Relaxed structures from a DFT study of the etch step *ReF4 + *F → ReF5(g) (the Re is an adatom, and takes F from the terrace) on Re(0001) with 1.0 F per nm² on its terrace

They can include metastable forms and reference structures, such as a clean host or a free molecule. Learned potentials proposed many of the starting structures, and made any amorphous part.

A slab (5 F and 65 Re atoms), relaxed in r2SCAN+rVV10 with the first 32 atoms held:
70
Lattice="11.006 0 0 -5.503 9.5315 0 0 0 22.5" pbc="T T F"
Re 0 1.589 6
Re 2.752 1.589 6
Re 5.503 1.589 6
Re 8.255 1.589 6
Re -1.376 3.971 6
Re 1.376 3.971 6
Re 4.127 3.971 6
Re 6.879 3.971 6
Re -2.752 6.354 6
Re 0 6.354 6
Re 2.752 6.354 6
Re 5.503 6.354 6
Re -4.127 8.737 6
Re -1.376 8.737 6
Re 1.376 8.737 6
Re 4.127 8.737 6
Re 1.376 0.794 8.226
Re 4.127 0.794 8.226
Re 6.879 0.794 8.226
Re 9.63 0.794 8.226
Re 0 3.177 8.226
Re 2.752 3.177 8.226
Re 5.503 3.177 8.226
Re 8.255 3.177 8.226
Re -1.376 5.56 8.226
Re 1.376 5.56 8.226
Re 4.127 5.56 8.226
Re 6.879 5.56 8.226
Re -2.752 7.943 8.226
Re 0 7.943 8.226
Re 2.752 7.943 8.226
Re 5.503 7.943 8.226
Re -0.001 1.59 10.511
Re 2.758 1.584 10.51
Re 5.502 1.588 10.504
Re 8.254 1.594 10.521
Re 1.374 3.963 10.497
Re 4.125 3.984 10.514
Re 6.883 3.968 10.521
Re 5.497 6.347 10.524
Re -2.75 6.353 10.511
Re -0.008 6.357 10.497
Re -4.126 8.738 10.511
Re -1.377 8.745 10.51
Re 1.385 8.729 10.514
Re 4.118 8.736 10.523
Re -1.381 3.968 10.558
Re 2.749 6.353 10.604
Re 1.377 0.81 12.599
Re 4.132 0.797 12.614
Re 6.868 0.805 12.58
Re 9.646 0.79 12.59
Re 8.196 3.143 12.645
Re 0.041 3.156 12.628
Re 2.735 3.172 12.571
Re 5.508 3.162 12.58
Re -1.374 5.606 12.628
Re 6.883 5.576 12.59
Re -2.737 7.936 12.599
Re -0.013 7.93 12.57
Re 5.54 7.965 12.588
Re 1.339 5.539 12.736
Re 4.193 5.539 12.687
Re 2.766 8.011 12.687
F -1.4 3.957 14.121
Re 2.316 6.102 14.826
F 4.231 5.572 14.865
F 2.814 8.025 14.867
F 2.165 4.486 15.747
F 0.841 6.776 15.748

A slab (5 F and 65 Re atoms), relaxed in r2SCAN+rVV10 with the first 32 atoms held:
70
Lattice="11.006 0 0 -5.503 9.5315 0 0 0 22.5" pbc="T T F"
Re 0 1.589 6
Re 2.752 1.589 6
Re 5.503 1.589 6
Re 8.255 1.589 6
Re -1.376 3.971 6
Re 1.376 3.971 6
Re 4.127 3.971 6
Re 6.879 3.971 6
Re -2.752 6.354 6
Re 0 6.354 6
Re 2.752 6.354 6
Re 5.503 6.354 6
Re -4.127 8.737 6
Re -1.376 8.737 6
Re 1.376 8.737 6
Re 4.127 8.737 6
Re 1.376 0.794 8.226
Re 4.127 0.794 8.226
Re 6.879 0.794 8.226
Re 9.63 0.794 8.226
Re 0 3.177 8.226
Re 2.752 3.177 8.226
Re 5.503 3.177 8.226
Re 8.255 3.177 8.226
Re -1.376 5.56 8.226
Re 1.376 5.56 8.226
Re 4.127 5.56 8.226
Re 6.879 5.56 8.226
Re -2.752 7.943 8.226
Re 0 7.943 8.226
Re 2.752 7.943 8.226
Re 5.503 7.943 8.226
Re -0.001 1.59 10.511
Re 2.758 1.583 10.51
Re 5.502 1.588 10.504
Re 8.254 1.594 10.521
Re 1.373 3.963 10.496
Re 4.125 3.984 10.513
Re 6.883 3.968 10.521
Re 5.498 6.347 10.523
Re -2.75 6.353 10.511
Re -0.008 6.356 10.498
Re -4.126 8.737 10.511
Re -1.377 8.745 10.51
Re 1.385 8.729 10.514
Re 4.118 8.735 10.524
Re -1.381 3.968 10.558
Re 2.749 6.353 10.603
Re 1.377 0.809 12.6
Re 4.132 0.797 12.614
Re 6.868 0.806 12.579
Re 9.647 0.791 12.59
Re 8.196 3.144 12.644
Re 0.041 3.156 12.629
Re 2.734 3.173 12.57
Re 5.507 3.163 12.579
Re -1.374 5.606 12.628
Re 6.882 5.576 12.59
Re -2.737 7.936 12.599
Re -0.013 7.931 12.571
Re 5.541 7.965 12.588
Re 1.34 5.537 12.737
Re 4.191 5.539 12.685
Re 2.767 8.012 12.687
F -1.402 3.957 14.121
Re 2.301 6.114 14.828
F 4.211 5.57 14.866
F 2.817 8.034 14.864
F 0.828 6.805 15.741
F 2.138 4.505 15.757

A slab (5 F and 65 Re atoms, net moment 1 μB), relaxed in r2SCAN+rVV10 with the first 32 atoms held:
70
Lattice="11.006 0 0 -5.503 9.5315 0 0 0 22.5" pbc="T T F"
Re 0 1.589 6
Re 2.752 1.589 6
Re 5.503 1.589 6
Re 8.255 1.589 6
Re -1.376 3.971 6
Re 1.376 3.971 6
Re 4.127 3.971 6
Re 6.879 3.971 6
Re -2.752 6.354 6
Re 0 6.354 6
Re 2.752 6.354 6
Re 5.503 6.354 6
Re -4.127 8.737 6
Re -1.376 8.737 6
Re 1.376 8.737 6
Re 4.127 8.737 6
Re 1.376 0.794 8.226
Re 4.127 0.794 8.226
Re 6.879 0.794 8.226
Re 9.63 0.794 8.226
Re 0 3.177 8.226
Re 2.752 3.177 8.226
Re 5.503 3.177 8.226
Re 8.255 3.177 8.226
Re -1.376 5.56 8.226
Re 1.376 5.56 8.226
Re 4.127 5.56 8.226
Re 6.879 5.56 8.226
Re -2.752 7.943 8.226
Re 0 7.943 8.226
Re 2.752 7.943 8.226
Re 5.503 7.943 8.226
Re -0.001 1.59 10.514
Re 2.757 1.583 10.509
Re 5.501 1.587 10.504
Re 8.254 1.594 10.52
Re 1.372 3.964 10.502
Re 4.126 3.983 10.515
Re 6.883 3.968 10.52
Re 5.498 6.348 10.522
Re -2.751 6.353 10.513
Re -0.008 6.355 10.502
Re -4.127 8.738 10.512
Re -1.378 8.745 10.509
Re 1.385 8.731 10.515
Re 4.119 8.736 10.522
Re -1.382 3.968 10.558
Re 2.747 6.352 10.603
Re 1.376 0.808 12.601
Re 4.13 0.796 12.613
Re 6.869 0.803 12.58
Re 9.643 0.787 12.593
Re 8.195 3.143 12.64
Re 0.04 3.155 12.628
Re 2.733 3.17 12.574
Re 5.507 3.164 12.58
Re -1.375 5.606 12.629
Re 6.879 5.575 12.592
Re -2.739 7.937 12.601
Re -0.017 7.93 12.573
Re 5.54 7.964 12.592
Re 1.349 5.545 12.737
Re 4.191 5.535 12.672
Re 2.761 8.01 12.673
F -1.402 3.957 14.118
F 4.172 5.591 14.851
Re 2.239 6.051 14.888
F 2.796 7.958 14.854
F 2.093 4.438 15.819
F 0.77 6.72 15.827

A slab (5 F and 65 Re atoms), relaxed in r2SCAN+rVV10 with the first 32 atoms held:
70
Lattice="11.006 0 0 -5.503 9.5315 0 0 0 22.5" pbc="T T F"
Re 0 1.589 6
Re 2.752 1.589 6
Re 5.503 1.589 6
Re 8.255 1.589 6
Re -1.376 3.971 6
Re 1.376 3.971 6
Re 4.127 3.971 6
Re 6.879 3.971 6
Re -2.752 6.354 6
Re 0 6.354 6
Re 2.752 6.354 6
Re 5.503 6.354 6
Re -4.127 8.737 6
Re -1.376 8.737 6
Re 1.376 8.737 6
Re 4.127 8.737 6
Re 1.376 0.794 8.226
Re 4.127 0.794 8.226
Re 6.879 0.794 8.226
Re 9.63 0.794 8.226
Re 0 3.177 8.226
Re 2.752 3.177 8.226
Re 5.503 3.177 8.226
Re 8.255 3.177 8.226
Re -1.376 5.56 8.226
Re 1.376 5.56 8.226
Re 4.127 5.56 8.226
Re 6.879 5.56 8.226
Re -2.752 7.943 8.226
Re 0 7.943 8.226
Re 2.752 7.943 8.226
Re 5.503 7.943 8.226
Re 5.519 6.368 10.43
Re -0.018 1.58 10.527
Re 2.745 1.597 10.531
Re 5.505 1.584 10.51
Re 8.254 1.587 10.519
Re -1.381 3.969 10.507
Re 1.389 3.968 10.524
Re 4.112 3.954 10.526
Re 6.88 3.97 10.5
Re -2.746 6.362 10.505
Re 0.009 6.352 10.503
Re -4.136 8.735 10.523
Re -1.374 8.747 10.505
Re 1.385 8.739 10.511
Re 2.75 6.357 10.561
Re 4.117 8.73 10.58
Re 1.404 0.81 12.576
Re 4.146 0.802 12.604
Re 6.889 0.786 12.595
Re -0.026 3.159 12.575
Re 5.536 3.182 12.584
Re 8.257 3.154 12.601
Re 1.247 5.543 12.634
Re -1.438 5.556 12.58
Re 6.871 5.571 12.58
Re -2.75 7.953 12.601
Re -0.027 7.957 12.581
Re 9.656 0.786 12.7
Re 2.753 3.179 12.703
Re 4.222 5.593 12.651
Re 2.689 7.926 12.673
Re 5.515 7.957 12.683
F 5.033 9.214 14.348
Re 3.029 5.543 14.7
F 1.048 5.457 14.78
F 2.835 7.501 14.929
F 2.926 3.604 15.004
F 4.471 5.678 15.874

A slab (5 F and 65 Re atoms, net moment 1.1 μB), relaxed in r2SCAN+rVV10 with the first 32 atoms held:
70
Lattice="11.006 0 0 -5.503 9.5315 0 0 0 22.5" pbc="T T F"
Re 0 1.589 6
Re 2.752 1.589 6
Re 5.503 1.589 6
Re 8.255 1.589 6
Re -1.376 3.971 6
Re 1.376 3.971 6
Re 4.127 3.971 6
Re 6.879 3.971 6
Re -2.752 6.354 6
Re 0 6.354 6
Re 2.752 6.354 6
Re 5.503 6.354 6
Re -4.127 8.737 6
Re -1.376 8.737 6
Re 1.376 8.737 6
Re 4.127 8.737 6
Re 1.376 0.794 8.226
Re 4.127 0.794 8.226
Re 6.879 0.794 8.226
Re 9.63 0.794 8.226
Re 0 3.177 8.226
Re 2.752 3.177 8.226
Re 5.503 3.177 8.226
Re 8.255 3.177 8.226
Re -1.376 5.56 8.226
Re 1.376 5.56 8.226
Re 4.127 5.56 8.226
Re 6.879 5.56 8.226
Re -2.752 7.943 8.226
Re 0 7.943 8.226
Re 2.752 7.943 8.226
Re 5.503 7.943 8.226
Re 5.519 6.365 10.436
Re -0.018 1.578 10.528
Re 2.746 1.595 10.531
Re 5.506 1.584 10.511
Re 8.255 1.587 10.52
Re -1.381 3.969 10.506
Re 1.386 3.965 10.52
Re 4.111 3.957 10.54
Re 6.88 3.969 10.502
Re -2.744 6.361 10.506
Re 0.008 6.35 10.503
Re -4.134 8.734 10.523
Re -1.373 8.747 10.505
Re 1.385 8.739 10.513
Re 2.753 6.356 10.56
Re 4.117 8.731 10.581
Re 1.404 0.805 12.577
Re 4.146 0.798 12.604
Re 6.892 0.786 12.597
Re -0.023 3.165 12.573
Re 5.542 3.18 12.588
Re 8.261 3.154 12.601
Re 1.264 5.541 12.614
Re -1.43 5.554 12.583
Re 4.216 5.602 12.649
Re 6.876 5.571 12.581
Re -2.746 7.949 12.601
Re -0.026 7.954 12.582
Re 9.659 0.789 12.704
Re 2.758 3.18 12.701
Re 2.695 7.932 12.668
Re 5.516 7.958 12.682
F 5.067 9.238 14.346
F 1.131 5.535 14.764
Re 3.106 5.517 14.757
F 2.91 3.557 14.972
F 2.912 7.468 14.97
F 4.541 5.49 15.944

A slab (5 F and 65 Re atoms, net moment 1 μB), relaxed in r2SCAN+rVV10 with the first 32 atoms held:
70
Lattice="11.006 0 0 -5.503 9.5315 0 0 0 22.5" pbc="T T F"
Re 0 1.589 6
Re 2.752 1.589 6
Re 5.503 1.589 6
Re 8.255 1.589 6
Re -1.376 3.971 6
Re 1.376 3.971 6
Re 4.127 3.971 6
Re 6.879 3.971 6
Re -2.752 6.354 6
Re 0 6.354 6
Re 2.752 6.354 6
Re 5.503 6.354 6
Re -4.127 8.737 6
Re -1.376 8.737 6
Re 1.376 8.737 6
Re 4.127 8.737 6
Re 1.376 0.794 8.226
Re 4.127 0.794 8.226
Re 6.879 0.794 8.226
Re 9.63 0.794 8.226
Re 0 3.177 8.226
Re 2.752 3.177 8.226
Re 5.503 3.177 8.226
Re 8.255 3.177 8.226
Re -1.376 5.56 8.226
Re 1.376 5.56 8.226
Re 4.127 5.56 8.226
Re 6.879 5.56 8.226
Re -2.752 7.943 8.226
Re 0 7.943 8.226
Re 2.752 7.943 8.226
Re 5.503 7.943 8.226
Re -0.001 1.59 10.513
Re 2.757 1.583 10.509
Re 5.501 1.587 10.504
Re 8.254 1.594 10.52
Re 1.372 3.964 10.502
Re 4.126 3.983 10.514
Re 6.883 3.968 10.52
Re 5.498 6.348 10.522
Re -2.751 6.353 10.513
Re -0.008 6.355 10.502
Re -4.127 8.738 10.513
Re -1.378 8.745 10.509
Re 1.385 8.731 10.514
Re 4.119 8.736 10.522
Re -1.382 3.968 10.558
Re 2.747 6.352 10.603
Re 1.376 0.809 12.601
Re 4.13 0.796 12.614
Re 6.869 0.804 12.58
Re 9.643 0.787 12.593
Re 8.195 3.143 12.641
Re 0.04 3.155 12.628
Re 2.732 3.169 12.574
Re 5.506 3.164 12.58
Re -1.375 5.606 12.629
Re 6.879 5.575 12.593
Re -2.739 7.937 12.601
Re -0.016 7.93 12.573
Re 5.54 7.964 12.592
Re 1.349 5.545 12.737
Re 4.191 5.535 12.672
Re 2.761 8.01 12.672
F -1.402 3.956 14.118
F 4.17 5.591 14.852
Re 2.238 6.055 14.887
F 2.797 7.962 14.853
F 2.091 4.446 15.826
F 0.772 6.725 15.831

A molecule (5 F and 1 Re atoms, net moment 2 μB), relaxed in r2SCAN+rVV10:
6
pbc="F F F"
Re 0 0 0
F -1.334 0.656 1.034
F 0.337 1.744 -0.673
F 1.691 -0.078 0.644
F -0.357 -0.578 -1.679
F -0.337 -1.744 0.673

A slab (5 F and 65 Re atoms, net moment 1.1 μB), relaxed in r2SCAN+rVV10 with the first 32 atoms held:
70
Lattice="11.006 0 0 -5.503 9.5315 0 0 0 22.5" pbc="T T F"
Re 0 1.589 6
Re 2.752 1.589 6
Re 5.503 1.589 6
Re 8.255 1.589 6
Re -1.376 3.971 6
Re 1.376 3.971 6
Re 4.127 3.971 6
Re 6.879 3.971 6
Re -2.752 6.354 6
Re 0 6.354 6
Re 2.752 6.354 6
Re 5.503 6.354 6
Re -4.127 8.737 6
Re -1.376 8.737 6
Re 1.376 8.737 6
Re 4.127 8.737 6
Re 1.376 0.794 8.226
Re 4.127 0.794 8.226
Re 6.879 0.794 8.226
Re 9.63 0.794 8.226
Re 0 3.177 8.226
Re 2.752 3.177 8.226
Re 5.503 3.177 8.226
Re 8.255 3.177 8.226
Re -1.376 5.56 8.226
Re 1.376 5.56 8.226
Re 4.127 5.56 8.226
Re 6.879 5.56 8.226
Re -2.752 7.943 8.226
Re 0 7.943 8.226
Re 2.752 7.943 8.226
Re 5.503 7.943 8.226
Re 0.006 1.584 10.506
Re 2.749 1.591 10.513
Re 5.497 1.591 10.51
Re 8.256 1.588 10.499
Re -1.365 3.97 10.47
Re 1.379 3.985 10.521
Re 4.126 3.972 10.524
Re 6.873 3.975 10.51
Re 0.01 6.348 10.547
Re 2.742 6.344 10.521
Re -2.746 6.375 10.545
Re 5.5 6.355 10.513
Re -4.119 8.732 10.536
Re -1.391 8.723 10.545
Re 1.383 8.728 10.47
Re 4.134 8.734 10.506
Re 1.38 0.796 12.607
Re 4.104 0.843 12.584
Re 6.907 0.824 12.569
Re 9.656 0.779 12.609
Re 8.243 3.138 12.568
Re 0.005 3.156 12.573
Re 2.739 3.193 12.604
Re 5.495 3.182 12.611
Re 4.107 5.563 12.604
Re 6.825 5.556 12.584
Re 2.773 7.949 12.573
Re 5.503 7.939 12.607
Re -1.482 5.438 12.667
Re 1.347 5.577 12.691
Re -2.761 7.949 12.73
Re 0.052 8.096 12.667
Re -0.757 6.791 14.698
F -1.774 5.095 14.829
F 0.204 8.52 14.829
F 0.972 5.793 14.851
F -2.469 7.78 14.906
F -0.688 6.752 16.591

A slab (5 F and 65 Re atoms, net moment 1.2 μB), relaxed in r2SCAN+rVV10 with the first 32 atoms held:
70
Lattice="11.006 0 0 -5.503 9.5315 0 0 0 22.5" pbc="T T F"
Re 0 1.589 6
Re 2.752 1.589 6
Re 5.503 1.589 6
Re 8.255 1.589 6
Re -1.376 3.971 6
Re 1.376 3.971 6
Re 4.127 3.971 6
Re 6.879 3.971 6
Re -2.752 6.354 6
Re 0 6.354 6
Re 2.752 6.354 6
Re 5.503 6.354 6
Re -4.127 8.737 6
Re -1.376 8.737 6
Re 1.376 8.737 6
Re 4.127 8.737 6
Re 1.376 0.794 8.226
Re 4.127 0.794 8.226
Re 6.879 0.794 8.226
Re 9.63 0.794 8.226
Re 0 3.177 8.226
Re 2.752 3.177 8.226
Re 5.503 3.177 8.226
Re 8.255 3.177 8.226
Re -1.376 5.56 8.226
Re 1.376 5.56 8.226
Re 4.127 5.56 8.226
Re 6.879 5.56 8.226
Re -2.752 7.943 8.226
Re 0 7.943 8.226
Re 2.752 7.943 8.226
Re 5.503 7.943 8.226
Re -0.002 1.588 10.518
Re 5.47 1.553 10.479
Re 8.257 1.587 10.501
Re -1.371 3.979 10.503
Re 1.383 3.966 10.507
Re 4.122 3.974 10.543
Re 6.893 4.018 10.479
Re -2.751 6.361 10.521
Re -0.002 6.355 10.501
Re 2.76 6.351 10.507
Re -4.13 8.739 10.514
Re -1.381 8.734 10.521
Re 1.372 8.729 10.503
Re 4.127 8.739 10.518
Re 2.765 1.586 10.554
Re 5.512 6.344 10.555
Re 5.587 3.129 12.54
Re 1.371 0.775 12.601
Re 6.904 0.784 12.575
Re 9.64 0.789 12.608
Re -0.035 3.179 12.588
Re 8.276 3.16 12.575
Re -1.39 5.568 12.607
Re 1.345 5.578 12.572
Re -2.751 7.942 12.605
Re -0.015 7.952 12.607
Re 2.733 7.972 12.588
Re 5.517 7.957 12.601
Re 4.146 0.828 12.719
Re 2.677 3.187 12.686
Re 6.859 5.527 12.72
Re 4.082 5.619 12.686
F 4.521 1.685 14.746
Re 4.449 3.785 14.675
F 6.304 4.775 14.745
F 2.568 3.224 14.871
F 3.994 5.695 14.871
F 4.811 3.577 16.52

A slab (5 F and 65 Re atoms, net moment 1.1 μB), relaxed in r2SCAN+rVV10 with the first 32 atoms held:
70
Lattice="11.006 0 0 -5.503 9.5315 0 0 0 22.5" pbc="T T F"
Re 0 1.589 6
Re 2.752 1.589 6
Re 5.503 1.589 6
Re 8.255 1.589 6
Re -1.376 3.971 6
Re 1.376 3.971 6
Re 4.127 3.971 6
Re 6.879 3.971 6
Re -2.752 6.354 6
Re 0 6.354 6
Re 2.752 6.354 6
Re 5.503 6.354 6
Re -4.127 8.737 6
Re -1.376 8.737 6
Re 1.376 8.737 6
Re 4.127 8.737 6
Re 1.376 0.794 8.226
Re 4.127 0.794 8.226
Re 6.879 0.794 8.226
Re 9.63 0.794 8.226
Re 0 3.177 8.226
Re 2.752 3.177 8.226
Re 5.503 3.177 8.226
Re 8.255 3.177 8.226
Re -1.376 5.56 8.226
Re 1.376 5.56 8.226
Re 4.127 5.56 8.226
Re 6.879 5.56 8.226
Re -2.752 7.943 8.226
Re 0 7.943 8.226
Re 2.752 7.943 8.226
Re 5.503 7.943 8.226
Re 0.002 1.588 10.499
Re 2.757 1.584 10.507
Re 5.5 1.591 10.513
Re 8.249 1.591 10.51
Re -1.381 3.975 10.51
Re 1.387 3.97 10.471
Re 4.131 3.985 10.52
Re 6.878 3.972 10.524
Re 2.762 6.348 10.547
Re 5.493 6.344 10.521
Re -2.755 6.356 10.513
Re 0.005 6.375 10.545
Re -4.121 8.734 10.507
Re -1.367 8.732 10.536
Re 1.361 8.723 10.545
Re 4.134 8.728 10.47
Re 1.402 0.779 12.609
Re 4.131 0.796 12.607
Re 6.855 0.843 12.584
Re 9.659 0.824 12.569
Re -0.012 3.138 12.569
Re 2.757 3.156 12.573
Re 5.49 3.193 12.604
Re 8.246 3.182 12.611
Re -1.429 5.556 12.584
Re 6.858 5.563 12.604
Re -2.751 7.939 12.607
Re 5.524 7.949 12.573
Re 1.269 5.439 12.667
Re 4.098 5.577 12.69
Re -0.01 7.949 12.73
Re 2.804 8.096 12.667
Re 1.995 6.791 14.698
F 0.979 5.094 14.829
F 2.956 8.521 14.829
F 3.724 5.793 14.851
F 0.283 7.78 14.907
F 2.063 6.752 16.591
